Relaxed surfaces of ZnPSe3 (R-3)

Miller indices refer to the conventional cell with roughly a = 6.3 Å, c = 19.8 Å. A slab's termination, or an adsorbate's site, needn't be the most stable one. Unless it was free, the lattice is the bulk crystal's, which may come from another functional.

A (0001) slab (4 P, 12 Se and 4 Zn atoms), relaxed in r2SCAN+rVV10:
20
Lattice="6.2768 0 0 -3.1384 5.4359 0 0 0 23.9612" pbc="T T F"
Se 1.022 1.806 6.962
Se -2.086 3.647 6.962
Se 1.063 5.418 6.962
P 3.138 1.812 7.533
Zn 0 0 8.647
Zn 0 3.624 8.621
P 3.138 1.812 9.752
Se -1.018 1.821 10.312
Se 2.07 3.644 10.312
Se -1.053 5.407 10.312
Se 1.053 1.841 13.649
Se -2.07 3.604 13.649
Se 1.018 5.427 13.649
P 0 0 14.209
Zn 3.138 1.812 15.314
Zn 0 3.624 15.34
P 0 0 16.429
Se 2.116 0.006 17
Se 5.214 1.829 17
Se 2.086 3.6 17

A (10-17) slab (10 P, 30 Se and 10 Zn atoms), relaxed in r2SCAN+rVV10:
50
Lattice="6.2768 0 0 -3.1384 14.332 0 0 0 28.7319" pbc="T T F"
Se 1.707 8.357 7.043
Se -1.38 10.186 7.511
P 2.879 9.777 8.21
Zn -0.15 8.334 8.68
Se 1.838 11.677 8.686
Se -1.114 13.316 9.478
Se 4.325 6.981 9.755
P 3.178 8.781 10.177
Se 5.203 0.615 10.318
Zn 0.028 11.001 10.301
P 3.084 0.357 10.826
Se 1.119 8.498 10.9
Zn 3.083 12.57 10.901
Se 2.045 2.252 11.186
Se -2.067 10.236 11.504
Se 5.203 3.822 12.03
Se 1.066 11.799 12.507
Zn -0.018 1.453 12.652
P -0.036 13.682 12.806
Se 2.125 5.414 12.876
Se -2.147 13.398 13.299
P 0.001 5.177 13.382
Zn 3.103 3.058 13.528
Se -1.037 7.075 13.741
Se 4.178 0.713 14.147
Se 2.099 8.608 14.585
Se 1.037 2.246 14.991
Zn 3.174 6.263 15.204
P -0.001 4.144 15.35
Se -0.992 10.255 15.433
Se 4.152 3.907 15.856
P 3.175 9.971 15.926
Zn 0.018 7.868 16.08
Se 2.072 11.854 16.225
Se 1.074 5.499 16.702
Se -1.071 13.417 17.228
Se 4.232 7.069 17.546
Se 5.158 0.823 17.832
Zn 0.056 11.082 17.831
P 3.193 8.964 17.906
Se 1.074 8.706 18.414
Zn 3.111 12.651 18.431
P 3.099 0.54 18.554
Se 1.952 2.34 18.977
Se -2.024 10.337 19.254
Se 1.3 11.976 20.046
Zn 0.15 0.987 20.052
P 0.259 13.876 20.522
Se -1.759 13.467 21.221
Se 4.569 0.964 21.689

A (01-15) slab (8 P, 24 Se and 8 Zn atoms), relaxed in r2SCAN+rVV10:
40
Lattice="6.2768 0 0 3.1384 11.2521 0 0 0 28.492" pbc="T T F"
Se 4.56 4.101 7.012
Se 1.38 2.36 7.735
P 3.388 2.872 8.38
Zn 6.421 4.355 8.619
Se 4.443 1.077 9.15
Se 1.93 5.867 9.496
P 3.082 4.153 10.175
Se 4.209 10.831 10.182
Zn 6.189 2.013 10.71
Se 5.146 4.552 10.838
Se 7.323 9.335 11.262
Zn 3.166 0.504 11.445
Se 2.064 2.909 11.712
P 3.166 9.671 11.726
Se 4.22 7.856 12.355
Se 5.164 1.516 12.988
Se 7.328 6.45 13.418
P 3.147 10.956 13.54
Zn 6.267 8.883 13.709
Se 2.127 0.073 13.95
Se 4.149 4.924 14.542
Zn 3.148 7.366 14.783
P 6.268 5.293 14.952
Se 8.364 9.799 15.074
Se 1.113 3.481 15.504
Se 5.196 8.393 16.137
Se 4.213 2.088 16.78
P 6.25 6.578 16.766
Zn 3.111 4.493 17.047
Se 2.092 6.914 17.23
Se 1.131 0.445 17.654
Zn 6.364 2.984 17.782
P 3.194 0.844 18.317
Se 5.206 5.418 18.31
Se 7.485 10.382 18.996
Se 1.834 3.919 19.342
Zn 6.133 0.642 19.873
P 2.888 2.125 20.112
Se 4.897 2.637 20.757
Se 1.717 0.896 21.48

A (10-14) slab (6 P, 18 Se and 6 Zn atoms), relaxed in r2SCAN+rVV10:
30
Lattice="6.2768 0 0 0 9.8519 0 0 0 26.2472" pbc="T T F"
Se 1.722 2.42 6.978
Se 4.904 4.063 7.885
Zn 6.14 1.982 8.547
P 2.896 3.485 8.474
Se 4.347 0.383 9.223
Se 1.853 5.184 9.442
P 3.202 2.007 10.109
Se 5.199 6.517 10.637
Se 1.141 1.543 10.738
Zn 0.097 4.072 10.875
Se 4.23 3.055 11.78
Zn 3.107 5.47 11.822
Se 2.098 7.903 11.879
P 6.26 7.508 12.282
Se 5.163 9.26 13.047
Se 1.114 4.299 13.201
P 0.017 6.051 13.965
Se 4.179 5.657 14.368
Zn 3.17 8.09 14.425
Se 2.047 0.653 14.467
Zn 6.179 9.487 15.372
Se 5.136 2.165 15.51
Se 1.078 7.043 15.61
P 3.075 1.7 16.138
Se 4.423 8.376 16.805
Se 1.93 3.324 17.025
Zn 0.137 1.726 17.7
P 3.38 0.222 17.774
Se 1.373 9.496 18.362
Se 4.555 1.287 19.269
